Relaxed crystal structures

Bi4O4Se3 (Amm2), relaxed in r2SCAN+rVV10:
{"group": "Amm2", "cell": {"a": 8.339, "b": 3.913, "c": 13.173}, "sites": [["Bi", "2a", 0, 0, 0], ["Bi", "2b", 0.5, 0, 0.0173], ["Bi", "4c", 0.2327, 0, 0.6895], ["O", "2a", 0, 0, 0.5837], ["O", "2b", 0.5, 0, 0.6146], ["O", "4c", 0.2401, 0, 0.0865], ["Se", "2a", 0, 0, 0.2994], ["Se", "4c", 0.353, 0, 0.3546]]}

MgH2Se2O8 (P21/c), relaxed in r2SCAN+rVV10:
{"group": "P2_1/c", "cell": {"a": 5.041, "b": 8.634, "c": 8.131, "beta": 119.09}, "sites": [["Mg", "2a", 0, 0, 0], ["H", "4e", 0.4228, 0.0105, 0.6342], ["Se", "4e", 0.3294, 0.6827, 0.2797], ["O", "4e", 0.0392, 0.6317, 0.3012], ["O", "4e", 0.3126, 0.6354, 0.7199], ["O", "4e", 0.3073, 0.5883, 0.0867], ["O", "4e", 0.3467, 0.1446, 0.0366]]}

Rb2Sr(SeO3)2 (R-3m), relaxed in r2SCAN+rVV10:
{"group": "R-3m", "cell": {"a": 5.927, "c": 19.948}, "sites": [["Rb", "6c", 0, 0, 0.1979], ["Sr", "3a", 0, 0, 0], ["Se", "6c", 0, 0, 0.3812], ["O", "18h", 0.1506, 0.8494, 0.5841]]}

Rb2Sr(SeO3)2 (R-3m), relaxed in r2SCAN+rVV10:
{"group": "R-3m", "cell": {"a": 6.178, "c": 24.501}, "sites": [["Rb", "6c", 0, 0, 0.2788], ["Sr", "3a", 0, 0, 0], ["Se", "6c", 0, 0, 0.4191], ["O", "18h", 0.1424, 0.8576, 0.6113]]}

K2Pb(SeO4)2 (R-3m), relaxed in r2SCAN+rVV10:
{"group": "R-3m", "cell": {"a": 5.649, "c": 20.991}, "sites": [["K", "6c", 0, 0, 0.1995], ["Pb", "3a", 0, 0, 0], ["Se", "6c", 0, 0, 0.4019], ["O", "6c", 0, 0, 0.3238], ["O", "18h", 0.159, 0.841, 0.5717]]}

Ag3NSeO3 (R3c), relaxed in r2SCAN+rVV10:
{"group": "R3c", "cell": {"a": 8.403, "c": 11.402}, "sites": [["Ag", "18b", 0.0582, 0.2625, 0], ["N", "6a", 0, 0, 0.0676], ["Se", "6a", 0, 0, 0.2185], ["O", "18b", 0.0802, 0.2111, 0.2748]]}

Ag3NSeO3 (P213), relaxed in r2SCAN+rVV10:
{"group": "P2_13", "cell": {"a": 7.989}, "sites": [["Ag", "12b", 0.2651, 0.0229, 0.4612], ["Se", "4a", 0.1958, 0.1958, 0.1958], ["N", "4a", 0.815, 0.815, 0.815], ["O", "12b", 0.8308, 0.9156, 0.6952]]}

K2Sr(SeO4)2 (R-3m), relaxed in r2SCAN+rVV10:
{"group": "R-3m", "cell": {"a": 5.623, "c": 21.005}, "sites": [["K", "6c", 0, 0, 0.199], ["Sr", "3a", 0, 0, 0], ["Se", "6c", 0, 0, 0.4018], ["O", "6c", 0, 0, 0.3236], ["O", "18h", 0.1598, 0.8402, 0.5725]]}
